Relaxed structures from a DFT study of Al substituting for Ru at the Σ7 (321)[-111] symmetric tilt grain boundary in CsCl-type RuAl

They can include metastable forms and reference structures, such as a clean host or a free molecule. Learned potentials proposed many of the starting structures, and made any amorphous part.

A bicrystal and its third vector (91 Al and 89 Ru atoms), relaxed in r2SCAN:
180
Lattice="8.6113 -6.4441 0.0067 6.889 6.4441 -0.0021 0.0074 -0.0157 24.4227" pbc="T T T"
Ru 3.438 -1.054 1.206
Ru 8.604 -1.051 1.205
Ru 13.771 -1.054 1.212
Al 6.05 -1.094 1.293
Al 11.216 -1.091 1.298
Al 7.772 5.349 1.293
Ru 8.77 -5.156 2.085
Ru 5.329 1.288 2.088
Ru 10.49 1.29 2.086
Al 2.777 1.291 2.193
Al 7.942 1.292 2.192
Al 13.107 1.29 2.189
Ru 5.102 -2.896 2.704
Ru 10.273 -2.898 2.708
Ru 6.828 3.545 2.707
Al 7.695 -2.863 2.755
Al 4.252 3.58 2.762
Al 9.417 3.583 2.767
Ru 1.747 -0.561 3.625
Al 4.338 -0.572 3.644
Ru 6.911 -0.562 3.626
Al 9.506 -0.567 3.64
Ru 12.081 -0.561 3.63
Al 14.676 -0.568 3.651
Ru 6.971 -4.68 4.458
Al 9.56 -4.697 4.498
Ru 3.529 1.758 4.467
Al 6.12 1.754 4.498
Ru 8.694 1.761 4.465
Al 11.284 1.758 4.489
Al 11.186 -2.414 5.149
Ru 3.459 -2.404 5.191
Al 6.024 -2.411 5.16
Ru 8.624 -2.403 5.177
Ru 5.182 4.04 5.187
Al 7.75 4.032 5.166
Al 2.627 -0.107 6.024
Ru 5.214 -0.104 6.021
Al 7.793 -0.102 6.014
Ru 10.384 -0.096 6.021
Al 12.968 -0.092 6.013
Ru 6.942 6.332 6.025
Al 7.835 -4.237 6.848
Ru 12.126 2.212 6.849
Ru 10.409 -4.239 6.856
Al 4.398 2.198 6.87
Ru 6.963 2.206 6.865
Al 9.558 2.214 6.866
Ru 12.075 -1.963 7.539
Ru 6.908 -1.961 7.573
Al 4.317 -1.947 7.578
Al 9.49 -1.93 7.553
Al 6.046 4.499 7.59
Ru 8.625 4.483 7.596
Al 0.913 0.346 8.414
Al 6.072 0.344 8.409
Ru 3.5 0.352 8.408
Ru 8.666 0.367 8.392
Al 11.251 0.352 8.408
Ru 13.835 0.364 8.387
Ru 8.747 -3.743 9.238
Al 6.158 -3.774 9.264
Al 11.335 -3.768 9.254
Ru 5.276 2.683 9.309
Al 7.872 2.693 9.287
Ru 10.449 2.669 9.291
Al 12.849 -1.514 9.821
Al 2.546 -1.507 9.92
Al 7.729 -1.509 9.889
Ru 5.159 -1.535 9.987
Ru 10.338 -1.526 9.973
Ru 6.818 4.966 10.076
Al 7.901 -5.489 10.675
Al 4.418 0.856 10.731
Al 9.584 0.86 10.721
Ru 12.242 0.815 10.811
Ru 1.862 0.906 10.809
Ru 7.035 0.852 10.787
Al 9.548 -3.379 11.888
Al 6.115 2.95 11.865
Al 11.259 2.995 11.882
Ru 6.953 -3.413 12.029
Ru 8.661 3.064 12.037
Ru 3.553 3.141 12.068
Al 13.792 -1.052 12.154
Ru 3.532 -1.03 12.206
Al 6.111 -0.995 12.152
Ru 8.612 -1.025 12.187
Al 11.157 -0.97 12.158
Al 7.903 5.478 12.157
Ru 1.744 1.05 13.429
Ru 6.913 1.018 13.43
Ru 12.121 0.979 13.417
Al 9.482 1.041 13.507
Al 4.303 1.061 13.508
Al 7.787 -5.366 13.574
Ru 6.713 5.106 14.225
Ru 5.027 -1.324 14.316
Ru 10.221 -1.329 14.342
Al 2.406 -1.321 14.404
Al 7.594 -1.312 14.414
Al 12.748 -1.315 14.465
Ru 5.232 2.875 14.915
Ru 10.404 2.865 14.918
Al 6.091 -3.612 14.987
Ru 8.691 -3.556 14.956
Al 11.271 -3.607 15.002
Al 7.821 2.829 14.97
Al 0.824 0.522 15.846
Ru 3.423 0.531 15.842
Ru 8.602 0.538 15.849
Al 6.002 0.543 15.857
Ru 13.757 0.545 15.862
Al 11.178 0.551 15.853
Al 4.224 -1.783 16.711
Ru 6.817 -1.786 16.687
Al 9.397 -1.775 16.727
Ru 11.986 -1.789 16.719
Al 5.951 4.673 16.697
Ru 8.535 4.651 16.676
Al 7.761 -4.055 17.395
Ru 10.327 -4.076 17.411
Al 4.318 2.378 17.381
Ru 6.882 2.379 17.4
Al 9.484 2.385 17.378
Ru 12.048 2.381 17.415
Ru 8.58 -6.375 18.236
Al 2.55 0.07 18.232
Ru 5.132 0.074 18.237
Al 7.717 0.076 18.234
Ru 10.302 0.078 18.239
Al 12.887 0.079 18.244
Ru 3.382 -2.234 19.077
Al 5.954 -2.235 19.082
Ru 8.549 -2.232 19.084
Al 11.117 -2.24 19.092
Ru 5.105 4.211 19.075
Al 7.675 4.208 19.077
Ru 6.876 -4.514 19.803
Al 9.463 -4.528 19.799
Ru 3.429 1.927 19.795
Al 6.018 1.918 19.789
Ru 8.595 1.93 19.795
Al 11.184 1.919 19.797
Ru 1.679 -0.387 20.623
Al 4.268 -0.372 20.627
Ru 6.845 -0.386 20.621
Al 9.437 -0.367 20.627
Ru 12.013 -0.389 20.626
Al 14.604 -0.371 20.631
Ru 5.06 -2.699 21.495
Al 7.63 -2.715 21.487
Ru 10.228 -2.701 21.501
Al 4.185 3.727 21.48
Ru 6.783 3.742 21.492
Al 9.352 3.73 21.478
Al 2.626 1.48 22.125
Al 7.792 1.48 22.124
Al 12.958 1.479 22.123
Ru 8.635 -4.958 22.209
Ru 5.191 1.487 22.205
Ru 10.354 1.489 22.205
Al 5.935 -0.904 22.947
Al 7.656 5.539 22.945
Ru 3.322 -0.918 23.017
Ru 8.49 -0.916 23.015
Al 11.1 -0.903 22.951
Ru 13.655 -0.919 23.018
Al 4.276 -3.078 24.074
Al 9.443 -3.074 24.075
Al 5.998 3.37 24.073
Ru 6.864 -3.113 24.225
Ru 12.03 -3.11 24.228
Ru 8.586 3.333 24.221
Al 7.662 -5.509 24.359
Al 4.217 0.939 24.359
Al 9.385 0.939 24.358
Ru 1.665 0.983 24.418
Ru 6.832 0.984 24.418
Ru 12.003 0.984 24.416

A bicrystal and its third vector (90 Al and 90 Ru atoms), relaxed in r2SCAN:
180
Lattice="8.6113 -6.4441 0 6.889 6.4441 0 0 0 24.3987" pbc="T T T"
Ru 3.435 -1.053 1.205
Ru 8.602 -1.053 1.205
Ru 13.769 -1.053 1.205
Al 6.048 -1.091 1.292
Al 11.215 -1.091 1.292
Al 7.77 5.353 1.292
Ru 8.768 -5.149 2.081
Ru 5.323 1.295 2.081
Ru 10.49 1.295 2.081
Al 2.771 1.297 2.187
Al 7.938 1.297 2.187
Al 13.105 1.297 2.187
Ru 5.106 -2.891 2.706
Ru 10.273 -2.891 2.706
Ru 6.828 3.553 2.706
Al 7.696 -2.86 2.762
Al 4.251 3.584 2.762
Al 9.418 3.584 2.762
Ru 1.745 -0.557 3.624
Al 4.339 -0.562 3.638
Ru 6.912 -0.557 3.624
Al 9.506 -0.562 3.638
Ru 12.078 -0.557 3.624
Al 14.672 -0.562 3.638
Ru 6.969 -4.678 4.462
Al 9.56 -4.685 4.488
Ru 3.524 1.767 4.462
Al 6.115 1.759 4.488
Ru 8.691 1.767 4.462
Al 11.282 1.759 4.488
Ru 3.46 -2.397 5.182
Al 6.026 -2.406 5.161
Ru 8.626 -2.397 5.182
Al 11.193 -2.406 5.161
Ru 5.182 4.047 5.182
Al 7.748 4.038 5.161
Al 2.627 -0.095 6.013
Ru 5.212 -0.096 6.015
Al 7.793 -0.095 6.013
Ru 10.379 -0.096 6.015
Al 12.96 -0.095 6.013
Ru 6.934 6.348 6.015
Al 7.834 -4.229 6.857
Ru 10.405 -4.233 6.853
Al 4.39 2.215 6.857
Ru 6.961 2.211 6.853
Al 9.556 2.215 6.857
Ru 12.127 2.211 6.853
Ru 6.914 -1.951 7.573
Ru 12.081 -1.951 7.573
Al 4.325 -1.94 7.569
Al 9.492 -1.94 7.569
Al 6.047 4.504 7.569
Ru 8.636 4.493 7.573
Al 0.908 0.349 8.401
Al 6.075 0.349 8.401
Al 11.241 0.349 8.401
Ru 3.498 0.365 8.396
Ru 8.665 0.365 8.396
Ru 13.832 0.365 8.396
Al 6.159 -3.75 9.256
Ru 8.728 -3.764 9.272
Al 11.326 -3.75 9.256
Ru 5.284 2.68 9.272
Al 7.881 2.694 9.256
Ru 10.45 2.68 9.272
Al 2.549 -1.501 9.9
Al 7.716 -1.501 9.9
Al 12.882 -1.501 9.9
Ru 5.151 -1.51 9.981
Ru 10.318 -1.51 9.981
Ru 6.873 4.934 9.981
Al 7.853 -5.56 10.721
Al 4.408 0.884 10.721
Al 9.575 0.884 10.721
Ru 1.854 0.899 10.79
Ru 7.02 0.899 10.79
Ru 12.187 0.899 10.79
Al 9.509 -3.393 11.864
Al 6.065 3.051 11.864
Al 11.231 3.051 11.864
Ru 6.922 -3.359 12.006
Ru 3.477 3.085 12.006
Ru 8.644 3.085 12.006
Al 6.13 -0.962 12.131
Al 11.297 -0.962 12.131
Al 7.852 5.482 12.131
Ru 3.514 -1.005 12.189
Ru 8.681 -1.005 12.189
Ru 13.847 -1.005 12.189
Ru 1.731 1.053 13.405
Ru 6.898 1.053 13.405
Ru 12.065 1.053 13.405
Al 7.73 -5.353 13.492
Al 4.285 1.091 13.492
Al 9.452 1.091 13.492
Ru 5.01 -1.295 14.28
Ru 10.177 -1.295 14.28
Ru 6.733 5.149 14.28
Al 2.395 -1.297 14.387
Al 7.562 -1.297 14.387
Al 12.729 -1.297 14.387
Ru 8.672 -3.553 14.906
Ru 5.227 2.891 14.906
Ru 10.394 2.891 14.906
Al 6.082 -3.584 14.961
Al 11.249 -3.584 14.961
Al 7.805 2.86 14.961
Al 0.828 0.562 15.837
Ru 3.422 0.557 15.824
Al 5.995 0.562 15.837
Ru 8.589 0.557 15.824
Al 11.161 0.562 15.837
Ru 13.755 0.557 15.824
Al 4.218 -1.759 16.688
Ru 6.809 -1.767 16.661
Al 9.385 -1.759 16.688
Ru 11.976 -1.767 16.661
Al 5.941 4.685 16.688
Ru 8.531 4.678 16.661
Al 7.752 -4.038 17.36
Ru 10.318 -4.047 17.382
Al 4.307 2.406 17.36
Ru 6.874 2.397 17.382
Al 9.474 2.406 17.36
Ru 12.041 2.397 17.382
Ru 8.566 -6.348 18.214
Al 2.54 0.095 18.212
Ru 5.121 0.096 18.214
Al 7.707 0.095 18.212
Ru 10.288 0.096 18.214
Al 12.874 0.095 18.212
Ru 3.373 -2.211 19.052
Al 5.944 -2.215 19.056
Ru 8.54 -2.211 19.052
Al 11.111 -2.215 19.056
Ru 5.095 4.233 19.052
Al 7.666 4.229 19.056
Ru 6.864 -4.493 19.772
Al 9.453 -4.504 19.768
Al 6.008 1.94 19.768
Al 11.175 1.94 19.768
Ru 3.419 1.951 19.772
Ru 8.586 1.951 19.772
Ru 1.668 -0.365 20.596
Ru 6.835 -0.365 20.596
Ru 12.002 -0.365 20.596
Al 4.259 -0.349 20.601
Al 9.426 -0.349 20.601
Al 14.593 -0.349 20.601
Ru 5.05 -2.68 21.471
Al 7.619 -2.694 21.456
Ru 10.217 -2.68 21.471
Al 4.174 3.75 21.456
Ru 6.772 3.764 21.471
Al 9.341 3.75 21.456
Al 2.618 1.501 22.099
Al 7.785 1.501 22.099
Al 12.951 1.501 22.099
Ru 8.627 -4.934 22.181
Ru 5.183 1.51 22.181
Ru 10.349 1.51 22.181
Al 5.925 -0.884 22.92
Al 11.092 -0.884 22.92
Al 7.647 5.56 22.92
Ru 3.313 -0.899 22.99
Ru 8.48 -0.899 22.99
Ru 13.647 -0.899 22.99
Al 4.269 -3.051 24.063
Al 9.436 -3.051 24.063
Al 5.991 3.393 24.063
Ru 6.856 -3.085 24.206
Ru 12.023 -3.085 24.206
Ru 8.579 3.359 24.206
Al 7.648 -5.482 24.33
Al 4.204 0.962 24.33
Al 9.37 0.962 24.33
Ru 1.653 1.005 24.388
Ru 6.82 1.005 24.388
Ru 11.986 1.005 24.388

A bicrystal and its third vector (31 Al and 29 Ru atoms), relaxed in r2SCAN:
60
Lattice="5.1668 0 -0.0047 1.7223 6.4441 -0.0001 -0.0222 0.0057 24.4653" pbc="T T T"
Ru 5.147 5.401 1.206
Al 2.59 5.366 1.29
Ru 5.313 1.318 2.078
Al 2.763 1.315 2.18
Ru 1.64 3.569 2.703
Al 4.231 3.601 2.763
Ru 3.457 5.908 3.615
Al 6.052 5.903 3.643
Al 0.931 1.771 4.491
Ru 3.509 1.783 4.457
Al 2.561 4.055 5.144
Ru 5.165 4.061 5.181
Ru 1.769 6.358 6.022
Al 4.346 6.367 6.011
Ru 1.778 2.233 6.848
Al 4.378 2.221 6.857
Ru 3.432 4.499 7.554
Al 6.021 4.534 7.571
Al 0.909 0.377 8.42
Ru 3.493 0.382 8.394
Al 2.698 2.691 9.263
Ru 5.282 2.723 9.277
Al 4.219 4.946 9.828
Ru 1.654 4.971 10.074
Al 4.461 0.948 10.682
Ru 1.925 0.819 10.824
Al 0.995 2.946 11.835
Ru 3.577 3.124 12.084
Al 5.179 5.374 12.179
Al 2.62 5.479 12.187
Ru 1.749 1.015 13.453
Al 4.322 1.099 13.608
Ru 1.521 5.132 14.277
Al 4.099 5.159 14.5
Al 2.606 2.854 15.025
Ru 5.192 2.917 14.997
Al 0.78 0.564 15.877
Ru 3.37 0.571 15.899
Ru 3.308 4.679 16.745
Al 5.891 4.709 16.753
Al 4.263 2.41 17.434
Ru 1.657 2.408 17.451
Al 2.502 0.107 18.281
Ru 5.088 0.1 18.275
Al 2.448 4.234 19.134
Ru 5.049 4.241 19.124
Al 0.796 1.947 19.832
Ru 3.375 1.957 19.845
Ru 3.348 6.088 20.667
Al 5.94 6.104 20.666
Ru 1.556 3.771 21.542
Al 4.126 3.759 21.526
Al 2.576 1.51 22.167
Ru 5.14 1.519 22.247
Al 2.437 5.566 22.988
Ru 4.993 5.555 23.057
Al 5.942 3.407 24.144
Ru 3.363 3.37 24.282
Ru 1.608 1.017 24.448
Al 4.159 0.974 24.396

A bicrystal and its third vector (30 Al and 30 Ru atoms), relaxed in r2SCAN:
60
Lattice="5.1668 0 0 1.7223 6.4441 0 0 0 24.401" pbc="T T T"
Ru 5.161 5.389 1.204
Al 2.608 5.347 1.293
Ru 5.327 1.284 2.083
Al 2.776 1.287 2.193
Ru 1.665 3.544 2.705
Al 4.255 3.577 2.761
Ru 3.47 5.878 3.626
Al 6.064 5.872 3.64
Al 0.953 1.75 4.49
Ru 3.529 1.758 4.465
Al 2.585 4.029 5.162
Ru 5.186 4.038 5.183
Ru 1.771 6.339 6.016
Al 4.353 6.339 6.014
Ru 1.798 2.201 6.854
Al 4.393 2.206 6.858
Ru 3.475 4.485 7.574
Al 6.053 4.494 7.57
Al 0.913 0.34 8.403
Ru 3.504 0.355 8.397
Al 2.717 2.685 9.256
Ru 5.285 2.671 9.272
Al 4.278 4.934 9.902
Ru 1.712 4.926 9.984
Al 4.416 0.874 10.723
Ru 1.862 0.888 10.79
Al 0.903 3.043 11.849
Ru 3.482 3.081 11.999
Al 2.691 5.477 12.134
Ru 5.241 5.429 12.196
Ru 1.728 1.056 13.405
Al 4.281 1.097 13.494
Ru 1.562 5.16 14.283
Al 4.113 5.157 14.394
Ru 5.224 2.9 14.906
Al 2.634 2.867 14.962
Al 0.825 0.572 15.84
Ru 3.419 0.566 15.826
Ru 3.36 4.686 16.665
Al 5.936 4.694 16.69
Ru 1.703 2.406 17.384
Al 4.304 2.415 17.363
Al 2.536 0.105 18.214
Ru 5.118 0.105 18.217
Al 2.496 4.238 19.059
Ru 5.091 4.243 19.054
Al 0.836 1.95 19.771
Ru 3.414 1.959 19.775
Ru 3.385 6.089 20.598
Al 5.976 6.104 20.604
Ru 1.604 3.773 21.472
Al 4.172 3.759 21.456
Al 2.611 1.51 22.103
Ru 5.177 1.518 22.184
Al 2.473 5.57 22.923
Ru 5.027 5.556 22.991
Al 5.986 3.401 24.049
Ru 3.407 3.363 24.2
Al 4.198 0.967 24.335
Ru 1.648 1.015 24.397
